Relaxed surfaces of Re2S3Se (P-1)

Miller indices refer to the conventional cell with roughly a = 6.4 Å, b = 6.5 Å, c = 12.8 Å, alpha = 74.4°, beta = 76.3°, gamma = 61.0°. A slab's termination, or an adsorbate's site, needn't be the most stable one. Unless it was free, the lattice is the bulk crystal's, which may come from another functional.

A (001) slab (8 Re, 12 S and 4 Se atoms), relaxed in r2SCAN+rVV10 with the first 8 atoms held:
24
Lattice="6.4267 0 0 3.1586 5.6885 0 0 0 24.4048" pbc="T T F"
S 5.61 0.723 10.308
S 2.253 0.904 10.487
Se 3.943 3.506 10.843
Se 7.071 3.777 11.025
S 0.711 0.049 13.677
S 3.831 0.299 13.859
S 5.521 2.929 14.073
S 2.169 3.095 14.236
Se 5.559 4.459 7.257
Se 8.682 4.72 7.441
S 7.217 1.643 7.798
S 3.858 1.824 7.981
Re 4.096 5.197 9.098
Re 6.907 5.342 9.128
Re 5.721 2.893 9.156
Re 2.104 3.037 9.188
Re 5.668 0.769 15.361
Re 2.06 0.915 15.397
Re 4.023 4.18 15.424
Re 6.843 4.324 15.46
S 3.916 1.998 16.586
S 6.988 2.161 16.757
S 8.681 4.802 16.961
S 5.371 5.048 17.143

A (012) slab (24 Re, 36 S and 12 Se atoms), relaxed in r2SCAN+rVV10:
72
Lattice="6.4267 0 0 -3.1513 15.334 0 0 0 29.4152" pbc="T T F"
S -2.42 11.795 7.205
S -0.834 4.061 7.355
S 0.732 11.907 7.476
S 2.31 4.134 7.61
Re -1.044 12.014 9.049
Re 2.597 11.959 8.983
Re 4.161 4.23 9.121
Re 0.544 4.287 9.199
Se 2.398 14.347 9.222
S 3.987 6.487 9.383
Se -0.885 14.321 9.532
S 0.69 6.465 9.683
Se 0.787 10.866 10.359
S 2.369 3.291 10.459
Se 3.961 10.864 10.718
S 5.529 3.282 10.769
Re 0.943 13.264 10.897
Re 2.516 5.559 10.964
Re -2.674 13.311 11.024
Re -1.089 5.6 11.103
S 3.947 0.208 11.9
S 2.372 7.858 11.937
S 0.589 0.166 12.148
S -0.985 7.82 12.168
S -0.814 12.95 12.564
S 0.763 5.259 12.653
S 2.262 12.899 12.818
S 3.84 5.216 12.891
Re 0.871 7.475 13.737
Re -0.699 15.144 13.705
Re 2.112 15.204 13.838
Se 2.287 2.259 13.918
Re 3.693 7.53 13.877
S 0.72 9.802 13.973
Se 5.417 2.264 14.243
S 3.838 9.799 14.281
S -0.898 6.58 15.134
Se -2.478 14.115 15.172
S 2.219 6.576 15.442
Re -0.753 8.849 15.538
Se 0.653 14.119 15.497
Re 0.827 1.175 15.577
Re 3.639 1.234 15.711
Re 2.069 8.904 15.678
S -0.9 11.163 16.524
S 0.678 3.48 16.597
S 2.177 11.12 16.762
S 3.753 3.428 16.851
S 3.924 8.559 17.247
S 5.502 0.879 17.267
S 2.144 0.837 17.515
S 0.568 8.521 17.478
Re 4.029 10.778 18.312
Re 5.614 3.067 18.391
Re 1.996 3.115 18.519
Re 0.423 10.819 18.451
S -2.589 13.096 18.646
Se -1.021 5.515 18.697
S 0.571 13.087 18.957
Se 2.152 5.513 19.056
S 2.25 9.913 19.733
Se 3.825 2.058 19.883
S -1.047 9.891 20.032
Se 0.542 2.031 20.194
Re 2.395 12.092 20.216
Re -1.222 12.149 20.294
Re 0.343 4.42 20.433
Re 3.984 4.364 20.366
S 0.629 12.245 21.805
S 2.208 4.472 21.94
S 3.774 12.318 22.06
S 5.36 4.584 22.21

A (01-1) slab (24 Re, 36 S and 12 Se atoms), relaxed in r2SCAN+rVV10 with the first 36 atoms held:
72
Lattice="6.4267 0 0 0.2263 14.9993 0 0 0 29.202" pbc="T T F"
Re 4.322 6.942 11.914
S 2.479 0.908 12.042
Re 0.706 6.839 12.019
S 5.864 12.468 12.014
S 5.554 0.68 12.091
S 2.557 12.179 12.124
S 5.638 5.018 12.318
S 2.568 5.266 12.265
Se 5.782 8.886 12.307
Re 1.208 14.091 12.346
Se 2.483 8.585 12.433
Re 4.027 13.983 12.448
Se 0.902 3.291 14.297
Re 6.011 12.892 14.282
Se 4.03 2.99 14.424
S 4.174 6.858 14.412
Re 2.403 12.784 14.385
S 0.816 6.61 14.466
S 4.258 11.196 14.639
S 1.054 14.697 14.607
Re 2.679 5.037 14.711
S 0.906 10.968 14.688
S 4.174 14.407 14.716
Re 5.489 4.934 14.817
Re 1.054 3.819 16.668
Re 3.864 3.716 16.774
S 2.596 9.345 16.769
S 2.512 12.556 16.846
S 5.864 12.784 16.796
S 5.716 9.055 16.878
S 5.727 2.143 17.019
S 2.369 1.895 17.073
Se 2.514 5.763 17.061
Re 4.366 10.968 17.1
Se 5.642 5.462 17.188
Re 0.759 10.86 17.203
S 5.706 3.959 7.026
S 2.422 3.734 7.157
S 2.481 0.749 7.267
S 5.636 0.448 7.365
Re 4.272 2.322 7.717
Re 0.653 2.264 7.794
S 0.968 9.888 9.296
Se 4.167 6.573 9.484
S 4.114 9.655 9.454
Re 2.627 1.023 9.573
Se 0.915 6.23 9.627
Re 5.448 0.904 9.661
S 4.098 2.823 9.928
S 4.175 14.085 9.911
S 1.101 14.325 9.877
S 0.802 2.535 10.005
Re 5.981 8.25 10.01
Re 2.336 8.207 10.102
Se 4.049 0.132 19.029
Re 2.732 9.645 18.984
Re 5.538 9.588 19.076
Se 0.995 14.832 19.116
S 3.978 3.449 19.237
S 0.903 3.706 19.197
S 4.174 11.47 19.386
Re 2.221 1.777 19.549
Re 5.838 1.881 19.456
S 0.907 11.168 19.503
S 0.966 8.183 19.646
S 4.104 7.956 19.774
Re 0.568 0.434 21.431
Re 4.211 0.479 21.355
Se 5.634 2.445 21.857
Se 2.377 2.102 21.984
S 2.657 14.019 21.971
S 5.807 13.787 22.13

A (010) slab (24 Re, 36 S and 12 Se atoms), relaxed in r2SCAN+rVV10:
72
Lattice="6.4267 0 0 -3.0418 12.7924 0 0 0 29.984" pbc="T T F"
S 4.119 7.471 6.958
S 2.439 1.1 7.073
S 0.842 7.318 7.197
S 5.58 0.938 7.276
Re 2.705 6.22 8.235
Re -0.937 6.207 8.323
Re -2.037 12.632 8.323
Se 0.897 4.464 8.356
Re 0.771 12.607 8.418
S 2.599 11.003 8.492
Se 4.066 4.196 8.603
S -0.675 10.762 8.696
Se 2.504 7.66 10.148
S 0.828 1.135 10.186
Se -0.774 7.414 10.344
S 3.961 0.894 10.369
Re 1.053 5.694 10.487
Re 2.744 12.124 10.531
Re 3.863 5.635 10.611
Re -0.862 12.049 10.656
S -0.705 4.265 11.403
S 0.99 10.662 11.434
S 2.373 4.046 11.54
S -2.359 10.456 11.56
S 0.905 6.523 12.836
S 5.64 0.133 12.889
S 3.974 6.314 12.976
S -0.758 12.732 13.018
Re -0.59 4.937 13.785
Re 1.097 11.337 13.811
Re 2.222 4.883 13.921
Re -2.507 11.27 13.946
Se 4.058 3.164 14.044
S -0.672 9.702 14.079
Se 0.763 2.931 14.273
S 2.446 9.47 14.285
Se -0.756 6.464 15.711
S 0.946 12.717 15.699
Se 2.376 6.231 15.94
S -2.363 12.486 15.905
Re -0.528 10.918 16.038
Re 4.212 4.512 16.063
Re 0.597 4.458 16.199
Re 2.295 10.851 16.173
S 2.46 3.081 17.008
S 4.15 9.456 16.966
S 5.529 2.871 17.148
S 0.794 9.262 17.095
S 4.061 5.348 18.444
S -0.676 11.731 18.424
S 2.402 11.526 18.55
S 0.712 5.13 18.581
Re -2.173 10.139 19.328
Re 2.571 3.76 19.373
Re 5.381 3.701 19.497
Re 0.648 10.063 19.453
Se 0.782 1.981 19.64
S 2.473 8.501 19.615
Se 3.93 1.735 19.836
S -0.82 8.26 19.798
S -2.36 11.426 21.288
Se 2.368 5.199 21.381
S 0.793 11.184 21.492
Se -0.89 4.931 21.628
Re 2.621 9.581 21.566
Re 0.944 3.188 21.661
Re 3.729 3.175 21.749
Re -0.997 9.555 21.661
S 0.854 8.457 22.708
S 5.592 2.076 22.787
S 3.995 8.295 22.911
S 2.315 1.924 23.026
